Crystal record: SrCaIn2Al2Te4Se4 (P2)

SrCaIn2Al2Te4Se4 was built from BaInAlTe4 (P4/nbm; itself a constructed crystal) by replacing 50% of the Ba by Sr in an ordered pattern, then replacing Ba by Ca, then replacing 50% of the Te by Se in an ordered pattern.

We optimised the atoms and lattice with plane-wave HSE06 in VASP, keeping the symmetry. For comparison we relaxed it with r2SCAN (VASP).

Computing times, on virtual CPUs of a shared Intel Xeon server
Method | k-points | One run
HSE06 (VASP) | 2×2×2 | 3.4 min on 12 CPUs
r2SCAN (VASP) | 4×4×4 | 3 min on 6 CPUs
M06-SX (VASP) | 2×2×2 | 3.6 min on 8 CPUs
One run is the wall time to compute the 14-atom cell from scratch, at fixed geometry with those k-points, plus any analysis of its bands, orbitals and charges, which differs between methods. Semilocal runs correct the energies, forces and stresses of HSE06 (VASP) for a coarse k-mesh, and a single run's time leaves them out.

Spin-orbit coupling is left out of the properties listed below, though the crystal holds Te. The HSE06 k-mesh is coarse, which can put its gap about 0.1 eV off.

data_SrCaIn2Al2Te4Se4
_symmetry_space_group_name_H-M 'P2'
_symmetry_Int_Tables_number 3
_cell_length_a 6.778
_cell_length_b 8.006
_cell_length_c 8.092
_cell_angle_alpha 90
_cell_angle_beta 90.37
_cell_angle_gamma 90
loop_
_atom_site_label
_atom_site_fract_x
_atom_site_fract_y
_atom_site_fract_z
Al1 0 0.0078 0.5
Al2 0 0.5061 0
In1 0.5 0.0169 0.5
In2 0.5 0.5198 0
Se1 0.2215 0.6688 0.169
Te1 0.2371 0.8157 0.6743
Te2 0.7631 0.3239 0.1828
Se2 0.2204 0.1758 0.3372
Sr1 0 0.9921 0
Ca1 0 0.4888 0.5

At 0 K, the machine-learned potential PET-MAD-S 1.6+D3(BJ) finds no imaginary vibration in a supercell of 28 atoms. Its HSE06 energy of mixing from SrCaIn2Al2Te8 and SrCaIn2Al2Se8 in the P422 structure is +20 meV/atom.

Band gap (eV): HSE06 gives 1.76, r2SCAN gives 1.35
Formation energy (eV/atom): HSE06 gives −1.073, r2SCAN gives −1.100
Volume per atom (Å³): HSE06 gives 31.36, r2SCAN gives 31.55

In HSE06 the gap is indirect. PBEsol in the program VASP disagrees on the band gap, giving 0.77 eV. Local-orbital LDA in the program SIESTA disagrees on the band gap, giving 0.88 eV.